Relaxed structures from a DFT study of interstitial B at the 1/2⟨111⟩ edge dislocation in Ta (Im-3m)

They can include metastable forms and reference structures, such as a clean host or a free molecule. Learned potentials proposed many of the starting structures, and made any amorphous part.

The host alone in the dipole's cell (Ta414), relaxed in PBEsol:
414
Lattice="32.7401 0 0 0.522 27.8847 -2.6796 0 0 8.0389" pbc="T T T"
Ta 25.494 17.115 -1.393
Ta 22.801 17.294 -1.401
Ta 20.108 17.49 -1.393
Ta 17.391 17.65 -1.373
Ta 9.064 17.815 -1.35
Ta 11.855 17.827 -1.352
Ta 14.636 17.769 -1.359
Ta 26.711 21.929 -1.378
Ta 23.569 22.047 -1.399
Ta 20.58 22.208 -1.373
Ta 17.66 22.332 -1.36
Ta 6.124 22.391 -1.35
Ta 14.77 22.424 -1.351
Ta 9.01 22.458 -1.354
Ta 11.891 22.47 -1.352
Ta 26.803 26.438 -1.357
Ta 23.833 26.528 -1.364
Ta 20.839 26.682 -1.354
Ta 3.021 26.77 -1.357
Ta 6.016 26.922 -1.368
Ta 8.977 27.023 -1.364
Ta 28.187 17.083 -1.33
Ta 30.885 17.22 -1.304
Ta 0.838 17.426 -1.303
Ta 3.545 17.599 -1.323
Ta 6.289 17.735 -1.34
Ta 29.965 21.969 -1.281
Ta 33.022 22.151 -1.322
Ta 3.223 22.285 -1.338
Ta 29.767 26.476 -1.339
Ta 32.755 26.607 -1.344
Ta 17.841 26.845 -1.341
Ta 11.919 27.045 -1.347
Ta 14.866 26.979 -1.337
Ta 24.707 19.549 -0.189
Ta 6.184 5.792 -0.051
Ta 9.29 5.956 -0.074
Ta 5.526 10.532 -0.064
Ta 8.22 10.731 -0.057
Ta 22.079 19.775 -0.098
Ta 19.358 19.932 -0.06
Ta 27.271 0.84 -0.009
Ta 24.329 0.877 -0.025
Ta 30.217 0.892 0.003
Ta 0.45 1.016 0.001
Ta 21.366 0.99 -0.026
Ta 18.372 1.148 -0.014
Ta 3.452 1.175 -0.012
Ta 6.456 1.334 -0.024
Ta 15.371 1.312 -0.002
Ta 9.433 1.44 -0.023
Ta 12.394 1.43 0
Ta 24.4 5.441 -0.013
Ta 27.278 5.415 -0.011
Ta 30.16 5.447 -0.01
Ta 0.31 5.53 -0.017
Ta 21.514 5.519 -0.008
Ta 3.221 5.647 -0.031
Ta 18.609 5.633 0.005
Ta 15.653 5.775 0.022
Ta 24.496 10.09 -0.008
Ta 27.282 10.057 -0.012
Ta 30.071 10.093 -0.016
Ta 21.73 10.191 0.004
Ta 32.836 10.195 -0.029
Ta 2.826 10.346 -0.049
Ta 18.999 10.337 0.022
Ta 16.301 10.52 0.037
Ta 13.612 10.721 0.035
Ta 10.917 10.816 -0.008
Ta 27.287 14.749 -0.013
Ta 24.538 14.804 -0.042
Ta 30.036 14.803 0.017
Ta 21.826 14.963 -0.037
Ta 32.749 14.962 0.013
Ta 2.711 15.147 0.001
Ta 19.126 15.145 -0.025
Ta 5.425 15.316 -0.012
Ta 16.416 15.312 -0.01
Ta 8.166 15.443 -0.017
Ta 13.68 15.439 -0.004
Ta 10.923 15.486 -0.01
Ta 27.296 19.495 -0.018
Ta 2.491 19.927 0.038
Ta 5.278 20.05 0.007
Ta 8.097 20.132 -0.005
Ta 13.757 20.133 -0.019
Ta 16.574 20.053 -0.03
Ta 10.927 20.164 -0.012
Ta 25.784 24.198 -0.023
Ta 28.8 24.193 -0.001
Ta 22.764 24.323 -0.027
Ta 31.823 24.309 0.005
Ta 2.1 24.48 -0.013
Ta 19.754 24.495 -0.009
Ta 5.075 24.625 -0.024
Ta 16.786 24.638 0.001
Ta 8.014 24.724 -0.022
Ta 13.852 24.733 -0.004
Ta 10.933 24.765 -0.013
Ta 12.561 5.95 0.053
Ta 32.509 19.768 0.077
Ta 29.882 19.543 0.168
Ta 7.46 8.271 1.176
Ta 10.058 8.4 1.231
Ta 26.304 3.124 1.326
Ta 29.222 3.143 1.336
Ta 23.382 3.18 1.318
Ta 32.152 3.226 1.341
Ta 20.44 3.291 1.316
Ta 2.374 3.358 1.334
Ta 17.459 3.445 1.331
Ta 5.379 3.523 1.317
Ta 14.437 3.62 1.349
Ta 8.407 3.675 1.308
Ta 11.422 3.705 1.332
Ta 26.337 7.727 1.329
Ta 29.168 7.739 1.324
Ta 23.509 7.775 1.338
Ta 31.992 7.807 1.313
Ta 2.052 7.918 1.29
Ta 4.8 8.063 1.252
Ta 26.363 12.406 1.323
Ta 29.122 12.422 1.332
Ta 23.611 12.481 1.321
Ta 31.87 12.525 1.331
Ta 20.884 12.626 1.33
Ta 1.853 12.686 1.319
Ta 18.179 12.797 1.345
Ta 4.556 12.866 1.307
Ta 7.261 13.045 1.297
Ta 10 13.134 1.318
Ta 26.391 17.084 1.301
Ta 23.695 17.224 1.28
Ta 21.006 17.428 1.282
Ta 18.301 17.6 1.301
Ta 15.557 17.735 1.316
Ta 7.211 17.769 1.335
Ta 9.994 17.827 1.329
Ta 12.784 17.816 1.326
Ta 24.613 21.977 1.261
Ta 21.566 22.161 1.302
Ta 4.192 22.324 1.337
Ta 18.628 22.294 1.315
Ta 7.087 22.419 1.327
Ta 15.731 22.398 1.326
Ta 9.971 22.469 1.326
Ta 12.85 22.461 1.329
Ta 27.791 26.435 1.332
Ta 24.826 26.487 1.316
Ta 30.761 26.514 1.341
Ta 21.84 26.626 1.322
Ta 1.018 26.662 1.332
Ta 4.022 26.824 1.319
Ta 18.84 26.791 1.334
Ta 15.854 26.941 1.344
Ta 7.006 26.964 1.312
Ta 9.959 27.04 1.319
Ta 12.899 27.032 1.338
Ta 20.7 7.869 1.353
Ta 17.931 8 1.388
Ta 15.235 8.176 1.434
Ta 15.479 12.982 1.357
Ta 12.756 13.113 1.351
Ta 29.084 17.113 1.366
Ta 31.781 17.29 1.379
Ta 1.737 17.488 1.372
Ta 4.455 17.649 1.35
Ta 27.856 21.929 1.352
Ta 31.011 22.036 1.38
Ta 1.268 22.198 1.351
Ta 12.629 8.385 1.503
Ta 25.575 19.501 2.494
Ta 4.202 5.692 2.644
Ta 7.202 5.856 2.614
Ta 10.363 5.958 2.646
Ta 1.011 10.242 2.645
Ta 3.728 10.404 2.624
Ta 6.424 10.602 2.616
Ta 9.121 10.777 2.63
Ta 25.45 14.774 2.645
Ta 22.727 14.902 2.639
Ta 22.969 19.708 2.559
Ta 20.275 19.885 2.607
Ta 17.507 20.017 2.643
Ta 23.775 24.265 2.647
Ta 28.251 0.848 2.676
Ta 22.357 0.944 2.652
Ta 25.311 0.855 2.658
Ta 31.204 0.926 2.684
Ta 1.449 1.067 2.677
Ta 19.371 1.093 2.661
Ta 4.454 1.229 2.664
Ta 16.371 1.258 2.674
Ta 7.45 1.376 2.654
Ta 13.385 1.398 2.68
Ta 10.42 1.453 2.664
Ta 25.359 5.426 2.667
Ta 28.238 5.42 2.67
Ta 22.477 5.488 2.669
Ta 31.122 5.47 2.668
Ta 1.277 5.566 2.659
Ta 19.581 5.592 2.681
Ta 16.645 5.724 2.694
Ta 13.601 5.907 2.734
Ta 25.423 10.071 2.669
Ta 28.213 10.061 2.667
Ta 30.996 10.12 2.66
Ta 22.649 10.151 2.679
Ta 19.905 10.284 2.695
Ta 17.199 10.456 2.713
Ta 14.51 10.66 2.716
Ta 11.815 10.803 2.696
Ta 28.207 14.755 2.678
Ta 30.944 14.846 2.698
Ta 0.909 15.025 2.688
Ta 20.026 15.087 2.65
Ta 3.613 15.205 2.676
Ta 17.322 15.259 2.665
Ta 6.336 15.366 2.665
Ta 14.595 15.404 2.675
Ta 9.084 15.467 2.664
Ta 11.843 15.481 2.672
Ta 0.666 19.828 2.743
Ta 3.415 19.972 2.705
Ta 6.215 20.082 2.682
Ta 9.04 20.149 2.672
Ta 14.699 20.111 2.657
Ta 11.871 20.16 2.666
Ta 26.79 24.182 2.664
Ta 29.805 24.215 2.688
Ta 20.753 24.44 2.665
Ta 32.833 24.369 2.678
Ta 3.096 24.532 2.662
Ta 17.771 24.594 2.679
Ta 6.058 24.664 2.655
Ta 8.988 24.746 2.66
Ta 14.827 24.706 2.678
Ta 11.906 24.763 2.67
Ta 28.145 19.488 2.771
Ta 30.743 19.622 2.818
Ta 8.321 8.348 3.827
Ta 5.696 8.123 3.917
Ta 25.653 21.936 3.944
Ta 27.276 3.122 4.009
Ta 21.424 3.248 3.995
Ta 24.357 3.154 4
Ta 30.196 3.165 4.017
Ta 0.395 3.265 4.02
Ta 3.371 3.411 4.008
Ta 18.457 3.39 4.004
Ta 6.389 3.582 3.99
Ta 15.448 3.561 4.022
Ta 9.412 3.696 3.997
Ta 12.428 3.688 4.02
Ta 27.281 7.724 4.007
Ta 0.189 7.84 3.988
Ta 21.633 7.833 4.026
Ta 24.45 7.753 4.015
Ta 30.111 7.757 4
Ta 2.975 7.963 3.957
Ta 10.906 8.393 4.021
Ta 24.526 12.447 4
Ta 27.283 12.402 4.006
Ta 30.04 12.447 4.013
Ta 21.789 12.573 4.006
Ta 32.78 12.575 4.008
Ta 2.755 12.745 3.994
Ta 19.079 12.739 4.021
Ta 5.456 12.93 3.983
Ta 16.379 12.921 4.033
Ta 8.17 13.087 3.979
Ta 10.92 13.139 4.009
Ta 13.668 13.081 4.038
Ta 27.288 17.071 4.005
Ta 24.593 17.164 3.961
Ta 21.904 17.364 3.959
Ta 2.639 17.546 4.044
Ta 19.207 17.548 3.973
Ta 5.37 17.695 4.024
Ta 16.476 17.695 3.991
Ta 8.136 17.796 4.011
Ta 10.925 17.831 4.008
Ta 13.711 17.796 4.004
Ta 22.558 22.11 3.973
Ta 32.027 22.1 4.046
Ta 2.249 22.243 4.027
Ta 19.601 22.252 3.99
Ta 5.159 22.36 4.012
Ta 8.049 22.441 4.005
Ta 13.809 22.446 4.009
Ta 16.695 22.367 4.003
Ta 10.931 22.473 4.007
Ta 28.777 26.449 4.018
Ta 25.816 26.456 3.996
Ta 22.84 26.573 3.997
Ta 31.755 26.557 4.02
Ta 2.019 26.716 4.007
Ta 19.839 26.736 4.01
Ta 5.021 26.875 3.994
Ta 16.845 26.896 4.022
Ta 7.993 26.998 3.993
Ta 10.939 27.048 4.005
Ta 13.882 27.01 4.021
Ta 18.849 7.953 4.055
Ta 16.126 8.109 4.092
Ta 29.986 17.16 4.053
Ta 32.679 17.36 4.059
Ta 28.924 21.933 4.071
Ta 13.497 8.335 4.184
Ta 26.445 19.487 5.235
Ta 23.846 19.631 5.203
Ta 26.291 0.843 5.343
Ta 23.344 0.906 5.332
Ta 20.37 1.039 5.337
Ta 17.372 1.202 5.349
Ta 5.456 1.284 5.339
Ta 8.444 1.413 5.334
Ta 26.318 5.417 5.347
Ta 29.198 5.43 5.35
Ta 23.439 5.462 5.347
Ta 32.085 5.498 5.346
Ta 2.246 5.605 5.333
Ta 5.189 5.74 5.317
Ta 8.249 5.922 5.276
Ta 26.352 10.06 5.347
Ta 29.143 10.073 5.346
Ta 31.918 10.155 5.336
Ta 1.921 10.292 5.318
Ta 4.627 10.466 5.298
Ta 7.32 10.672 5.299
Ta 10.018 10.806 5.327
Ta 23.631 14.848 5.316
Ta 26.367 14.755 5.335
Ta 20.926 15.026 5.326
Ta 18.225 15.203 5.339
Ta 7.25 15.408 5.342
Ta 10.003 15.482 5.346
Ta 21.183 19.834 5.274
Ta 18.436 19.976 5.312
Ta 12.814 20.15 5.343
Ta 15.638 20.084 5.333
Ta 9.983 20.16 5.349
Ta 24.78 24.223 5.327
Ta 21.756 24.384 5.339
Ta 4.088 24.581 5.337
Ta 7.037 24.697 5.336
Ta 9.961 24.76 5.343
Ta 29.233 0.866 5.36
Ta 32.195 0.968 5.363
Ta 2.45 1.121 5.352
Ta 11.407 1.449 5.353
Ta 14.378 1.357 5.359
Ta 20.549 5.554 5.356
Ta 17.63 5.677 5.368
Ta 14.644 5.837 5.394
Ta 11.507 5.958 5.376
Ta 23.571 10.117 5.355
Ta 20.815 10.236 5.368
Ta 18.097 10.394 5.388
Ta 15.404 10.589 5.397
Ta 12.711 10.77 5.39
Ta 29.124 14.773 5.369
Ta 31.848 14.9 5.376
Ta 1.809 15.087 5.364
Ta 4.518 15.262 5.351
Ta 15.508 15.361 5.352
Ta 12.762 15.465 5.354
Ta 1.574 19.88 5.41
Ta 4.344 20.013 5.374
Ta 7.155 20.11 5.358
Ta 27.793 24.18 5.351
Ta 30.811 24.254 5.37
Ta 1.099 24.425 5.353
Ta 18.76 24.547 5.355
Ta 15.805 24.675 5.359
Ta 12.879 24.752 5.353
Ta 29.014 19.499 5.517
Ta 31.619 19.701 5.461
Ta 9.189 8.391 6.52
Ta 3.892 8.011 6.623
Ta 6.586 8.191 6.572
Ta 25.331 3.135 6.682
Ta 28.249 3.129 6.692
Ta 22.405 3.211 6.675
Ta 31.172 3.193 6.699
Ta 1.382 3.31 6.697
Ta 19.451 3.338 6.679
Ta 4.372 3.466 6.681
Ta 16.456 3.501 6.695
Ta 7.401 3.637 6.664
Ta 10.419 3.708 6.684
Ta 13.432 3.663 6.708
Ta 25.393 7.737 6.691
Ta 28.225 7.728 6.685
Ta 22.569 7.802 6.701
Ta 31.052 7.779 6.676
Ta 1.123 7.877 6.66
Ta 19.771 7.909 6.722
Ta 25.444 12.422 6.68
Ta 28.203 12.407 6.689
Ta 22.698 12.524 6.682
Ta 30.956 12.482 6.692
Ta 0.948 12.629 6.683
Ta 19.98 12.682 6.695
Ta 3.656 12.804 6.67
Ta 17.279 12.858 6.708
Ta 6.357 12.991 6.658
Ta 14.575 13.037 6.719
Ta 9.083 13.117 6.666
Ta 11.839 13.132 6.7
Ta 17.023 8.051 6.759
Ta 14.357 8.252 6.83
Ta 11.758 8.401 6.805

The defect in the dipole's cell (BTa414), relaxed in PBEsol with the first 229 atoms held:
415
Lattice="32.7401 0 0 0.522 27.8847 -2.6796 0 0 8.0389" pbc="T T T"
Ta 11.855 17.828 -1.352
Ta 14.636 17.769 -1.359
Ta 6.124 22.392 -1.351
Ta 14.77 22.425 -1.352
Ta 9.01 22.459 -1.354
Ta 11.891 22.471 -1.352
Ta 6.016 26.922 -1.368
Ta 8.977 27.024 -1.365
Ta 6.289 17.736 -1.341
Ta 9.064 17.816 -1.35
Ta 11.919 27.045 -1.347
Ta 14.866 26.98 -1.337
Ta 6.184 5.792 -0.051
Ta 9.29 5.956 -0.074
Ta 5.526 10.532 -0.064
Ta 8.22 10.731 -0.057
Ta 18.372 1.148 -0.014
Ta 3.452 1.175 -0.011
Ta 6.456 1.334 -0.024
Ta 15.372 1.312 -0.002
Ta 9.433 1.44 -0.022
Ta 12.394 1.43 0
Ta 24.4 5.441 -0.013
Ta 27.278 5.415 -0.011
Ta 30.16 5.448 -0.01
Ta 0.31 5.53 -0.017
Ta 21.514 5.519 -0.007
Ta 3.221 5.647 -0.031
Ta 18.609 5.633 0.006
Ta 15.654 5.775 0.022
Ta 24.496 10.09 -0.008
Ta 30.071 10.093 -0.016
Ta 21.73 10.191 0.004
Ta 32.836 10.195 -0.029
Ta 2.827 10.346 -0.049
Ta 18.999 10.337 0.022
Ta 16.301 10.52 0.037
Ta 13.612 10.721 0.035
Ta 10.917 10.816 -0.008
Ta 5.425 15.317 -0.012
Ta 16.416 15.313 -0.011
Ta 8.166 15.443 -0.017
Ta 13.68 15.44 -0.005
Ta 10.923 15.487 -0.01
Ta 8.097 20.133 -0.005
Ta 13.757 20.134 -0.019
Ta 10.927 20.164 -0.012
Ta 8.014 24.724 -0.022
Ta 13.852 24.733 -0.004
Ta 10.933 24.766 -0.014
Ta 12.561 5.95 0.053
Ta 7.46 8.271 1.176
Ta 10.058 8.4 1.231
Ta 20.44 3.291 1.316
Ta 2.375 3.358 1.334
Ta 17.459 3.445 1.331
Ta 5.379 3.523 1.317
Ta 14.437 3.62 1.349
Ta 8.407 3.675 1.308
Ta 11.422 3.705 1.332
Ta 26.337 7.727 1.329
Ta 29.168 7.74 1.324
Ta 23.509 7.775 1.338
Ta 31.992 7.807 1.313
Ta 2.052 7.918 1.29
Ta 4.8 8.064 1.252
Ta 18.179 12.797 1.345
Ta 4.556 12.866 1.307
Ta 7.261 13.045 1.297
Ta 10 13.134 1.318
Ta 15.557 17.735 1.316
Ta 7.211 17.77 1.335
Ta 9.994 17.827 1.328
Ta 12.784 17.816 1.326
Ta 7.087 22.419 1.327
Ta 15.732 22.398 1.326
Ta 9.971 22.469 1.326
Ta 12.85 22.462 1.329
Ta 15.854 26.941 1.343
Ta 7.006 26.964 1.311
Ta 9.959 27.041 1.319
Ta 12.899 27.032 1.338
Ta 20.7 7.869 1.353
Ta 17.931 8 1.388
Ta 15.235 8.176 1.435
Ta 15.479 12.982 1.357
Ta 12.756 13.113 1.352
Ta 12.629 8.385 1.503
Ta 4.202 5.692 2.644
Ta 7.202 5.856 2.614
Ta 10.363 5.958 2.646
Ta 1.011 10.242 2.645
Ta 3.728 10.404 2.624
Ta 6.424 10.602 2.617
Ta 9.121 10.777 2.63
Ta 4.454 1.229 2.664
Ta 16.371 1.258 2.674
Ta 7.45 1.376 2.654
Ta 13.385 1.398 2.68
Ta 10.42 1.453 2.664
Ta 25.359 5.426 2.667
Ta 28.238 5.42 2.67
Ta 22.477 5.488 2.669
Ta 31.122 5.47 2.668
Ta 1.277 5.566 2.659
Ta 19.581 5.592 2.681
Ta 16.645 5.724 2.694
Ta 13.601 5.907 2.734
Ta 30.996 10.12 2.661
Ta 22.649 10.151 2.679
Ta 19.905 10.285 2.695
Ta 17.199 10.456 2.713
Ta 14.51 10.66 2.716
Ta 11.815 10.803 2.696
Ta 17.322 15.259 2.665
Ta 6.336 15.366 2.664
Ta 14.595 15.405 2.675
Ta 9.084 15.467 2.664
Ta 11.843 15.481 2.672
Ta 6.216 20.083 2.682
Ta 9.04 20.15 2.671
Ta 14.699 20.112 2.657
Ta 11.871 20.161 2.666
Ta 6.058 24.664 2.655
Ta 8.988 24.746 2.66
Ta 14.828 24.707 2.678
Ta 11.906 24.763 2.67
Ta 8.321 8.349 3.827
Ta 5.696 8.124 3.917
Ta 0.395 3.265 4.02
Ta 3.371 3.411 4.008
Ta 18.457 3.39 4.005
Ta 6.389 3.582 3.99
Ta 15.448 3.561 4.022
Ta 9.412 3.696 3.997
Ta 12.428 3.689 4.02
Ta 27.281 7.724 4.008
Ta 0.189 7.84 3.988
Ta 21.633 7.833 4.026
Ta 24.45 7.754 4.015
Ta 30.111 7.757 4.001
Ta 2.975 7.963 3.957
Ta 10.906 8.393 4.021
Ta 2.755 12.745 3.994
Ta 19.079 12.739 4.021
Ta 5.456 12.93 3.983
Ta 16.379 12.921 4.033
Ta 8.17 13.087 3.979
Ta 10.92 13.139 4.009
Ta 13.668 13.081 4.038
Ta 8.136 17.797 4.011
Ta 10.925 17.831 4.008
Ta 13.711 17.797 4.004
Ta 8.049 22.442 4.005
Ta 13.809 22.446 4.009
Ta 10.931 22.473 4.006
Ta 5.021 26.875 3.994
Ta 16.845 26.896 4.022
Ta 7.993 26.998 3.992
Ta 10.939 27.048 4.005
Ta 13.882 27.01 4.021
Ta 18.849 7.953 4.055
Ta 16.126 8.109 4.093
Ta 13.497 8.335 4.184
Ta 17.372 1.202 5.349
Ta 5.456 1.284 5.339
Ta 8.444 1.413 5.335
Ta 26.318 5.417 5.347
Ta 29.198 5.43 5.35
Ta 23.439 5.462 5.347
Ta 32.085 5.498 5.346
Ta 2.246 5.605 5.333
Ta 5.189 5.74 5.317
Ta 8.249 5.922 5.276
Ta 31.918 10.155 5.336
Ta 1.921 10.292 5.318
Ta 4.627 10.466 5.299
Ta 7.32 10.672 5.3
Ta 10.018 10.806 5.327
Ta 7.25 15.409 5.342
Ta 10.004 15.482 5.346
Ta 12.814 20.15 5.343
Ta 15.638 20.085 5.333
Ta 9.983 20.16 5.349
Ta 7.038 24.697 5.336
Ta 9.961 24.76 5.342
Ta 2.45 1.121 5.352
Ta 11.407 1.449 5.353
Ta 14.378 1.357 5.36
Ta 20.549 5.554 5.356
Ta 17.63 5.677 5.368
Ta 14.644 5.837 5.394
Ta 11.507 5.959 5.377
Ta 23.571 10.117 5.355
Ta 20.815 10.236 5.369
Ta 18.097 10.394 5.388
Ta 15.404 10.589 5.397
Ta 12.712 10.77 5.39
Ta 4.518 15.263 5.351
Ta 15.508 15.362 5.352
Ta 12.762 15.465 5.354
Ta 7.156 20.11 5.358
Ta 15.805 24.675 5.359
Ta 12.879 24.753 5.352
Ta 9.189 8.391 6.52
Ta 3.892 8.011 6.624
Ta 6.586 8.191 6.572
Ta 1.382 3.31 6.697
Ta 19.451 3.338 6.679
Ta 4.373 3.466 6.682
Ta 16.456 3.501 6.696
Ta 7.401 3.637 6.664
Ta 10.419 3.708 6.684
Ta 13.432 3.663 6.708
Ta 25.393 7.737 6.691
Ta 28.225 7.728 6.686
Ta 22.569 7.802 6.701
Ta 31.052 7.78 6.677
Ta 1.123 7.877 6.66
Ta 19.771 7.909 6.722
Ta 3.656 12.804 6.67
Ta 17.279 12.858 6.708
Ta 6.357 12.991 6.659
Ta 14.575 13.037 6.719
Ta 9.083 13.117 6.666
Ta 11.839 13.132 6.7
Ta 17.023 8.051 6.76
Ta 14.357 8.252 6.83
Ta 11.758 8.401 6.805
Ta 26.854 21.882 -1.486
Ta 28.193 17.094 -1.355
Ta 22.787 17.288 -1.379
Ta 20.102 17.481 -1.379
Ta 17.387 17.646 -1.37
Ta 23.526 22.043 -1.385
Ta 20.543 22.214 -1.361
Ta 17.645 22.332 -1.357
Ta 26.808 26.412 -1.353
Ta 23.833 26.529 -1.354
Ta 3.026 26.776 -1.359
Ta 25.476 17.078 -1.343
Ta 30.891 17.231 -1.326
Ta 0.836 17.427 -1.318
Ta 3.547 17.595 -1.328
Ta 30.052 21.99 -1.291
Ta 33.064 22.16 -1.314
Ta 3.239 22.286 -1.337
Ta 29.756 26.465 -1.332
Ta 32.751 26.613 -1.346
Ta 20.83 26.69 -1.346
Ta 17.834 26.85 -1.337
Ta 24.7 19.555 -0.111
Ta 22.071 19.77 -0.071
Ta 27.268 0.831 -0.01
Ta 24.335 0.867 -0.024
Ta 30.21 0.892 0.002
Ta 0.448 1.021 0
Ta 21.369 0.993 -0.025
Ta 27.283 10.053 -0.012
Ta 27.287 14.741 -0.013
Ta 24.538 14.802 -0.023
Ta 30.036 14.799 -0.002
Ta 21.823 14.962 -0.028
Ta 32.753 14.96 0.004
Ta 2.713 15.143 -0.005
Ta 19.124 15.141 -0.019
Ta 27.297 19.461 -0.018
Ta 2.503 19.922 0.024
Ta 19.346 19.926 -0.046
Ta 5.285 20.046 0.005
Ta 16.567 20.048 -0.029
Ta 28.781 24.148 -0.014
Ta 25.801 24.153 -0.008
Ta 22.745 24.327 -0.024
Ta 31.842 24.311 0.004
Ta 2.129 24.491 -0.017
Ta 19.726 24.506 -0.004
Ta 5.088 24.628 -0.024
Ta 16.774 24.641 0.001
Ta 29.893 19.545 0.089
Ta 32.518 19.765 0.05
Ta 26.305 3.12 1.326
Ta 29.217 3.14 1.335
Ta 23.387 3.179 1.318
Ta 32.149 3.228 1.34
Ta 26.363 12.399 1.326
Ta 29.124 12.416 1.327
Ta 23.611 12.483 1.327
Ta 31.872 12.521 1.328
Ta 20.884 12.626 1.334
Ta 1.854 12.685 1.316
Ta 26.387 17.096 1.326
Ta 29.103 17.074 1.316
Ta 23.691 17.237 1.301
Ta 21.007 17.43 1.297
Ta 4.459 17.646 1.346
Ta 18.299 17.596 1.305
Ta 24.524 21.999 1.271
Ta 1.306 22.205 1.339
Ta 21.523 22.17 1.293
Ta 4.208 22.324 1.333
Ta 18.613 22.294 1.314
Ta 27.786 26.409 1.328
Ta 24.838 26.476 1.309
Ta 30.762 26.515 1.332
Ta 21.844 26.632 1.325
Ta 1.027 26.669 1.325
Ta 4.029 26.828 1.315
Ta 18.836 26.797 1.337
Ta 31.796 17.283 1.356
Ta 1.744 17.479 1.357
Ta 31.054 22.032 1.366
Ta 27.706 21.881 1.461
Ta 22.733 14.909 2.65
Ta 25.653 19.563 2.591
Ta 22.997 19.726 2.584
Ta 20.276 19.887 2.619
Ta 17.505 20.013 2.642
Ta 25.315 0.844 2.66
Ta 28.247 0.837 2.675
Ta 22.364 0.948 2.655
Ta 31.198 0.93 2.681
Ta 1.449 1.071 2.674
Ta 19.372 1.099 2.664
Ta 25.423 10.069 2.67
Ta 28.213 10.057 2.666
Ta 28.208 14.734 2.67
Ta 25.456 14.766 2.655
Ta 30.947 14.843 2.684
Ta 0.912 15.02 2.681
Ta 20.03 15.087 2.657
Ta 3.614 15.202 2.673
Ta 28.25 19.375 2.681
Ta 0.706 19.819 2.72
Ta 3.433 19.967 2.698
Ta 26.746 24.155 2.683
Ta 29.83 24.241 2.656
Ta 23.729 24.294 2.657
Ta 32.875 24.395 2.661
Ta 3.114 24.546 2.656
Ta 20.724 24.462 2.67
Ta 17.759 24.6 2.679
Ta 30.814 19.608 2.777
Ta 24.362 3.15 4
Ta 27.275 3.118 4.009
Ta 21.427 3.25 3.995
Ta 30.191 3.164 4.017
Ta 24.525 12.442 4.006
Ta 27.283 12.392 4.006
Ta 30.042 12.443 4.008
Ta 21.79 12.574 4.009
Ta 32.78 12.576 4.005
Ta 27.289 17.025 4.004
Ta 24.594 17.172 3.979
Ta 29.986 17.169 4.035
Ta 21.899 17.364 3.968
Ta 32.684 17.361 4.049
Ta 2.642 17.542 4.038
Ta 19.203 17.543 3.979
Ta 5.371 17.693 4.024
Ta 16.475 17.692 3.991
B 27.288 20.991 3.998
Ta 25.253 21.97 3.99
Ta 29.326 21.965 4.025
Ta 22.418 22.123 3.988
Ta 32.166 22.113 4.03
Ta 2.287 22.25 4.019
Ta 19.562 22.258 3.998
Ta 5.168 22.358 4.012
Ta 16.685 22.365 4.002
Ta 25.82 26.442 3.99
Ta 28.774 26.435 4.026
Ta 22.828 26.591 4.007
Ta 31.767 26.574 4.011
Ta 2.031 26.73 4.003
Ta 19.827 26.751 4.014
Ta 23.775 19.617 5.244
Ta 26.295 0.833 5.344
Ta 23.351 0.906 5.333
Ta 20.373 1.045 5.338
Ta 26.351 10.056 5.348
Ta 29.142 10.071 5.345
Ta 26.366 14.736 5.342
Ta 23.629 14.846 5.33
Ta 20.924 15.021 5.334
Ta 18.224 15.2 5.343
Ta 26.34 19.372 5.325
Ta 21.143 19.825 5.298
Ta 18.417 19.971 5.318
Ta 27.838 24.153 5.334
Ta 1.127 24.447 5.348
Ta 4.1 24.586 5.338
Ta 29.227 0.856 5.358
Ta 32.192 0.973 5.361
Ta 29.118 14.765 5.358
Ta 31.843 14.908 5.364
Ta 1.807 15.088 5.358
Ta 28.935 19.561 5.421
Ta 31.59 19.72 5.435
Ta 1.573 19.882 5.398
Ta 4.347 20.01 5.374
Ta 24.756 24.25 5.361
Ta 30.858 24.28 5.36
Ta 21.715 24.41 5.357
Ta 18.743 24.56 5.361
Ta 25.334 3.13 6.682
Ta 28.246 3.123 6.692
Ta 22.409 3.212 6.675
Ta 31.169 3.194 6.699
Ta 25.444 12.416 6.686
Ta 28.204 12.399 6.686
Ta 22.697 12.521 6.686
Ta 30.957 12.484 6.686
Ta 0.948 12.629 6.68
Ta 19.979 12.679 6.698
